Relaxed point defects in Co2MnSn (Fm-3m)

Each is one defect in a periodic cell, named by the atoms that it adds and removes. Nearby atoms may have rearranged, and its site needn't be the most stable one. Unless it was free, the lattice is the bulk crystal's, which may come from another functional.

One interstitial H atom (Co16HMn8Sn8, net moment 42.2 μB), relaxed in r2SCAN with the lattice free:
33
Lattice="5.9444 -0.0056 -5.9824 -5.9444 -5.9824 -0.0056 -5.9444 -0.0056 -5.9824" pbc="T T T"
Co -4.461 -4.521 -10.493
Co -1.485 -1.541 -10.478
Mn -5.942 -3.033 -8.986
Sn -2.976 -3.029 -8.991
Mn -2.963 -0.039 -8.99
Sn 0.003 -0.033 -8.979
Co -7.434 -4.524 -7.495
Co -4.449 -4.524 -7.495
Co -1.504 -4.521 -7.498
Co -4.461 -1.526 -7.498
Co -1.485 -1.534 -7.493
Co 1.49 -1.534 -7.493
Mn -8.907 -3.024 -5.998
Sn -5.942 -3.035 -6.004
Mn -2.977 -3.024 -5.998
Sn 0.003 -2.96 -5.958
Sn -2.972 -0.035 -5.996
Mn 0.003 -0.024 -6.007
Sn 2.978 -0.035 -5.996
Mn -5.942 -0.108 -5.924
Co -7.43 -4.521 -4.503
Co -4.454 -4.521 -4.503
Co -1.478 -4.516 -4.511
Co -4.454 -1.535 -4.496
Co -1.513 -1.527 -4.505
Co 1.519 -1.527 -4.505
Sn 0.003 -0.073 -3.071
Mn -5.942 -3.001 -3.031
Sn -2.963 -3.023 -3.008
Mn -2.977 -0.033 -3.008
Co -4.435 -4.516 -1.516
Co -1.478 -1.521 -1.516
H -5.942 -4.847 -1.184

One interstitial O atom (Co32Mn16OSn16, net moment 85.3 μB), relaxed in r2SCAN with the lattice free:
65
Lattice="-5.947 5.9469 6.0557 -5.947 -5.947 6.0556 5.947 -5.947 6.0556" pbc="T T T"
Co 1.437 -1.539 1.597
Mn -2.965 0.006 3.018
Sn 2.982 -2.997 3.054
Sn -0.021 0.006 3.054
Co -4.428 -1.501 4.536
Co -1.502 -1.501 4.536
Co 1.469 -1.507 4.537
Co -4.428 1.513 4.536
Sn 2.982 -5.941 6.049
Sn -5.915 -2.991 6.03
Sn -0.014 -2.991 6.03
Mn 2.982 -2.992 6.031
Mn -5.914 0.006 6.031
Sn -2.965 0.006 6.05
Mn -0.016 0.006 6.031
Sn -5.915 3.002 6.03
Mn -5.949 -5.941 6.086
Mn 0.019 -5.941 6.086
Mn -2.965 -2.957 6.086
Sn -2.965 -5.941 6.543
Co 1.471 -1.506 7.493
Co -7.418 -4.455 7.558
Co 1.488 -4.455 7.558
Co -4.451 -1.489 7.558
Co -1.479 -1.489 7.558
Co -4.451 1.5 7.558
Co -7.418 4.467 7.558
Co -1.42 -7.486 7.653
Co -4.51 -4.396 7.653
Co -1.42 -4.396 7.653
Sn 2.982 -2.985 9.029
Sn -5.921 0.006 9.029
Sn -0.008 0.006 9.029
Sn 0.038 -5.941 9.11
Mn -5.968 -2.938 9.095
Sn -2.965 -2.938 9.11
Mn 0.038 -2.938 9.095
Mn -2.965 0.006 9.074
Mn -5.968 2.949 9.095
Mn -2.965 -5.941 9.22
O -8.912 0.006 10.519
Co -1.452 -7.454 10.593
Co -7.449 -4.434 10.591
Co -4.478 -4.428 10.593
Co -1.452 -4.428 10.593
Co -4.472 -1.457 10.591
Co -1.458 -1.457 10.591
Co -10.355 -1.437 10.599
Co -7.469 -1.437 10.599
Co -10.355 1.449 10.599
Co -7.469 1.449 10.599
Co -4.472 1.469 10.591
Sn -2.965 -5.941 12.029
Mn -8.912 -2.979 12.141
Sn -5.961 -2.945 12.086
Mn -2.965 -2.944 12.086
Co -1.453 -7.453 13.548
Co -4.476 -4.43 13.548
Co -1.453 -4.43 13.548
Co -7.426 -4.447 13.613
Co -4.459 -1.48 13.613
Mn -2.965 -5.941 14.71
Sn -2.965 -2.951 15.084
Mn -5.909 -2.998 15.151
Co -7.405 -4.478 16.647

One interstitial N atom (Co32Mn16NSn16, net moment 84.2 μB), relaxed in r2SCAN with the lattice free:
65
Lattice="-5.9304 5.9304 6.0728 -5.9304 -5.9304 6.0727 5.9304 -5.9304 6.0727" pbc="T T T"
Co 1.435 -1.533 1.608
Mn -2.957 0.006 3.028
Sn 2.974 -2.993 3.068
Sn -0.025 0.006 3.068
Co 1.458 -1.51 4.55
Co -4.409 -1.502 4.552
Co -1.504 -1.502 4.552
Co -4.409 1.513 4.552
Sn -5.891 -2.991 6.042
Sn -0.022 -2.991 6.042
Mn 2.974 -2.983 6.048
Mn -5.898 0.006 6.048
Mn -0.015 0.006 6.048
Sn -5.891 3.002 6.042
Mn -5.928 -5.925 6.113
Mn 0.015 -5.925 6.113
Sn 2.974 -5.925 6.073
Mn -2.957 -2.953 6.113
Sn -2.957 0.006 6.073
Sn -2.957 -5.925 6.533
Co 1.481 -1.487 7.517
Co -7.396 -4.439 7.581
Co 1.483 -4.439 7.581
Co -4.442 -1.486 7.581
Co -1.471 -1.486 7.581
Co -4.442 1.497 7.581
Co -7.396 4.45 7.581
Co -1.418 -7.463 7.681
Co -4.495 -4.386 7.681
Co -1.418 -4.386 7.681
Sn 0.042 -5.925 9.14
Mn -5.957 -2.925 9.119
Sn -2.957 -2.926 9.14
Mn 0.044 -2.925 9.119
Sn -5.909 0.006 9.059
Mn -2.957 0.006 9.1
Mn -5.957 2.936 9.119
Mn -2.957 -5.925 9.231
N -8.887 0.006 10.466
Co -1.44 -7.441 10.622
Co -7.435 -4.418 10.624
Co -4.473 -4.409 10.622
Co -1.44 -4.409 10.622
Co -10.257 -1.364 10.627
Co -7.517 -1.364 10.627
Co -4.464 -1.447 10.624
Co -1.449 -1.447 10.624
Co -10.257 1.376 10.627
Co -7.517 1.376 10.627
Co -4.464 1.458 10.625
Sn -2.957 -5.925 12.041
Sn -5.953 -2.928 12.115
Mn -2.957 -2.936 12.12
Mn -8.887 -2.966 12.186
Co -1.464 -7.417 13.59
Co -4.449 -4.432 13.59
Co -1.464 -4.432 13.59
Co -7.401 -4.434 13.653
Co -4.448 -1.48 13.653
Mn -2.957 -5.925 14.769
Sn -2.957 -8.902 15.132
Sn -5.934 -5.925 15.132
Sn -2.957 -2.947 15.132
Mn -5.887 -2.995 15.192
Co -7.38 -4.472 16.697

One interstitial B atom (BCo32Mn16Sn16, net moment 84.4 μB), relaxed in r2SCAN with the lattice free:
65
Lattice="-5.9259 5.9259 6.0931 -5.9259 -5.926 6.0931 5.9259 -5.926 6.093" pbc="T T T"
Co -1.499 -1.499 1.612
Co -1.517 -1.517 4.568
Sn 0.003 -3.002 6.049
Sn -3.002 0.003 6.049
Sn -2.971 -5.923 6.13
Mn 0.003 -5.923 6.095
Sn 2.977 -5.923 6.13
Sn -5.923 -2.971 6.13
Mn -2.996 -2.996 6.078
Mn -5.923 0.003 6.095
Sn -5.923 2.977 6.13
Mn -5.923 -5.923 6.571
Co -1.545 -1.545 7.497
Co -1.485 -4.437 7.615
Co 1.491 -4.437 7.615
Co -4.437 -1.485 7.615
Co -4.437 1.491 7.615
Co -4.422 -7.425 7.705
Co -7.425 -4.422 7.705
Co -4.422 -4.422 7.705
Sn 0.003 -5.923 9.128
Mn 0.003 -2.961 9.094
Sn -5.923 0.003 9.128
Mn -2.961 0.003 9.094
Mn -2.931 -5.923 9.16
Mn 2.937 -5.923 9.16
Mn -5.923 -2.931 9.16
Sn -2.925 -2.925 9.163
Mn -5.923 2.937 9.16
Sn -5.923 -5.923 9.258
Co -4.403 -7.443 10.661
Co -1.444 -7.433 10.658
Co 1.449 -7.433 10.658
Co -7.443 -4.403 10.661
Co -4.403 -4.403 10.661
Co -1.444 -4.414 10.658
Co 1.449 -4.414 10.658
Co -7.433 -1.444 10.658
Co -4.414 -1.444 10.658
Co -1.38 -1.38 10.66
Co -7.433 1.449 10.658
Co -4.414 1.449 10.658
Mn -5.923 -5.923 12.052
Sn -2.919 -5.923 12.143
Sn -5.923 -2.919 12.143
Mn -2.925 -8.922 12.171
Mn -8.922 -2.925 12.171
Mn -2.925 -2.925 12.171
Co -4.376 -7.471 13.59
Co -7.471 -4.376 13.59
Co -4.376 -4.376 13.59
Co -1.484 -7.411 13.708
Co -1.484 -4.435 13.708
Co -7.411 -1.484 13.708
Co -4.435 -1.484 13.708
Sn -5.923 -5.923 14.718
Mn -2.96 -5.923 15.187
Mn -5.923 -2.96 15.187
Sn -2.996 -8.851 15.256
Sn -8.851 -2.996 15.256
Sn -2.996 -2.996 15.256
Co -4.541 -7.306 16.753
B -5.923 -5.923 16.843
Co -7.306 -4.541 16.753
Co -4.541 -4.541 16.753

One interstitial C atom (CCo32Mn16Sn16, net moment 83.3 μB), relaxed in r2SCAN with the lattice free:
65
Lattice="-5.9259 5.9259 6.0746 -5.9259 -5.926 6.0746 5.926 -5.926 6.0745" pbc="T T T"
Co -1.489 -1.489 1.597
Co -1.516 -1.516 4.557
Sn 0.003 -2.997 6.036
Sn -2.997 0.003 6.036
Sn -2.968 -5.923 6.107
Mn 0.003 -5.923 6.075
Sn 2.973 -5.923 6.107
Sn -5.923 -2.968 6.107
Mn -2.998 -2.998 6.059
Mn -5.923 0.003 6.075
Sn -5.923 2.973 6.107
Mn -5.923 -5.923 6.506
Co -1.535 -1.535 7.49
Co -1.487 -4.438 7.591
Co 1.492 -4.438 7.591
Co -4.438 -1.487 7.591
Co -4.438 1.492 7.591
Co -4.431 -7.415 7.671
Co -7.415 -4.431 7.671
Co -4.431 -4.431 7.671
Mn -2.936 -5.923 9.131
Sn 0.003 -5.923 9.1
Mn 2.941 -5.923 9.131
Mn 0.003 -2.968 9.059
Mn -5.923 -2.936 9.131
Sn -2.927 -2.927 9.134
Sn -5.923 0.003 9.1
Mn -2.968 0.003 9.059
Mn -5.923 2.941 9.131
Sn -5.923 -5.923 9.222
Co -4.405 -7.442 10.631
Co -1.446 -7.431 10.626
Co 1.452 -7.431 10.626
Co -7.441 -4.405 10.631
Co -4.405 -4.405 10.631
Co -1.446 -4.416 10.626
Co 1.452 -4.416 10.626
Co -7.431 -1.446 10.626
Co -4.416 -1.446 10.626
Co -1.362 -1.362 10.604
Co -7.431 1.451 10.626
Co -4.416 1.451 10.626
Mn -5.923 -5.923 12.031
Mn -2.923 -8.924 12.133
Sn -2.924 -5.923 12.11
Mn -8.924 -2.923 12.133
Sn -5.923 -2.924 12.11
Mn -2.923 -2.923 12.133
Co -4.385 -7.461 13.565
Co -7.461 -4.386 13.565
Co -4.385 -4.386 13.565
Co -1.483 -7.413 13.666
Co -1.483 -4.434 13.666
Co -7.413 -1.483 13.666
Co -4.434 -1.483 13.666
Sn -5.923 -5.923 14.734
Mn -2.953 -5.923 15.134
Mn -5.923 -2.953 15.134
Sn -2.993 -8.853 15.208
Sn -8.853 -2.993 15.208
Sn -2.993 -2.993 15.208
Co -4.559 -7.288 16.679
Co -7.288 -4.559 16.679
Co -4.559 -4.559 16.679
C -5.923 -5.923 16.882
